Relaxed surfaces of InPGe2 (Cm)

Miller indices refer to the conventional cell with roughly a = 14.8 Å, b = 4.1 Å, c = 6.7 Å, beta = 97.0°. A slab's termination, or an adsorbate's site, needn't be the most stable one. Unless it was free, the lattice is the bulk crystal's, which may come from another functional.

A (100) slab (8 Ge, 4 In and 4 P atoms), relaxed in r2SCAN+rVV10 with the first 4 atoms held:
16
Lattice="4.0491 0 0 0 6.6941 0 0 0 27.4009" pbc="T T F"
P 2.025 0.818 12.663
In 0 5.947 12.871
In 2.025 2.572 14.53
P 0 4.154 14.649
P 2.025 5.41 7.113
In 0 3.93 7.495
Ge 2.025 5.632 9.473
Ge 0 2.435 9.692
Ge 2.025 1.247 10.315
Ge 0 4.686 10.588
Ge 0 4.66 16.945
Ge 2.025 1.477 16.955
Ge 0 0.313 17.678
Ge 2.025 3.666 17.997
In 2.025 5.461 19.893
P 0 0.265 20.068

A (010) slab (24 Ge, 12 In and 12 P atoms), relaxed in r2SCAN+rVV10:
48
Lattice="6.6941 0 0 -1.8245 14.7206 0 0 0 24.4628" pbc="T T F"
Ge 2.417 4.082 6.804
Ge 2.223 10.775 6.83
P 1.573 6.328 6.902
P 6.015 1.143 7.011
In 2.986 8.275 7.562
Ge 0.338 3.051 7.707
Ge 4.319 11.611 7.693
In -1.135 13.939 7.711
In 0.249 6.5 9.04
In 4.425 0.924 9.067
Ge 3.314 3.349 9.064
P 5.06 8.221 9.158
Ge 1.368 11.31 9.157
P 0.895 13.672 9.202
Ge 5.582 4.275 9.257
Ge -0.976 10.439 9.256
P 6.014 0.923 11.159
Ge -0.089 3.188 11.234
Ge 2.251 3.966 11.185
P 1.768 6.309 11.154
Ge 2.482 10.628 11.231
Ge 4.704 11.609 11.219
In 3.551 8.153 11.257
In -0.672 13.886 11.285
In 4.463 0.792 13.206
Ge 3.395 3.268 13.231
Ge 5.617 4.249 13.244
In 0.24 6.526 13.178
Ge -1.001 10.548 13.229
P 5.102 8.284 13.304
Ge 1.338 11.327 13.278
P 0.855 13.67 13.309
Ge -0.064 3.079 15.206
Ge 4.67 11.635 15.206
P 5.972 0.86 15.305
Ge 2.28 3.95 15.306
P 1.807 6.311 15.261
In 3.513 8.284 15.396
Ge 2.401 10.709 15.398
In -0.663 13.86 15.423
Ge 5.231 4.251 16.769
In -0.223 6.579 16.752
Ge -0.574 10.412 16.756
In 3.898 0.915 16.901
P 5.102 8.503 17.452
Ge 3.136 3.414 17.633
P 0.661 13.688 17.561
Ge 1.505 11.442 17.659

A (100) slab (8 Ge, 4 In and 4 P atoms), relaxed in r2SCAN+rVV10 with the first 8 atoms held:
16
Lattice="4.0491 0 0 0 6.6941 0 0 0 26.995" pbc="T T F"
Ge 2.025 5.617 11.434
Ge 0 2.444 11.508
Ge 2.025 1.26 12.181
Ge 0 4.667 12.465
P 2.025 0.818 14.53
In 0 5.947 14.738
In 2.025 2.572 16.398
P 0 4.154 16.516
P 0 1.756 7.08
In 2.025 0.537 7.891
In 0 3.418 9.015
P 2.025 5.02 9.123
Ge 0 0.467 18.799
Ge 0 4.71 18.809
Ge 2.025 1.776 19.031
Ge 2.025 4.007 20.158

A (11-1) slab (12 Ge, 6 In and 6 P atoms), relaxed in r2SCAN+rVV10 with the first 8 atoms held:
24
Lattice="7.688 0 0 1.8606 7.599 0 0 0 22.4878" pbc="T T F"
Ge 4.178 1.28 10.585
P 2.062 2.283 10.688
Ge 5.158 4.914 10.661
P 8.777 6.539 11.029
Ge 5.81 2.796 11.634
In 2.669 4.607 11.609
Ge 6.476 6.713 11.651
In 7.835 1.173 11.903
P 1.047 0.289 7.266
P 7.695 4.622 7.295
Ge 3.948 3.058 7.62
Ge 4.892 7.078 7.782
Ge 4.928 0.933 8.15
In 1.308 2.666 8.237
Ge 5.559 4.756 8.205
In 8.7 6.664 8.456
Ge 5.168 3.116 14.024
P 3.114 4.302 14.125
Ge 6.423 6.807 14.129
In 3.807 6.783 14.423
P 7.87 0.98 14.502
In 8.522 3.463 14.769
Ge 5.584 1.054 15.396
Ge 6.391 4.729 15.452

A (201) slab (12 Ge, 6 In and 6 P atoms), relaxed in r2SCAN+rVV10 with the first 8 atoms held:
24
Lattice="4.0491 0 0 2.0246 10.5845 0 0 0 26.9351" pbc="T T F"
In 4.049 1.617 11.825
Ge 4.049 8.417 12.537
Ge 2.025 9.736 12.877
P 2.025 2.672 13.01
In 2.025 5.196 12.979
P 4.049 6.466 13.918
Ge 2.025 1.483 15.031
Ge 4.049 0.084 15.11
Ge 4.049 3.354 7.366
In 2.025 7.071 7.531
Ge 2.025 4.509 8.296
P 4.049 8.475 8.307
In 2.025 0.279 8.997
P 4.049 1.746 9.224
Ge 2.025 5.766 10.394
Ge 4.049 7.232 10.356
In 4.049 6.381 16.505
Ge 2.025 2.535 17.271
Ge 4.049 3.954 17.62
P 2.025 7.486 17.612
In 2.025 10.112 17.72
P 2.025 0.713 18.739
Ge 2.025 5.889 19.348
Ge 4.049 4.633 20.125
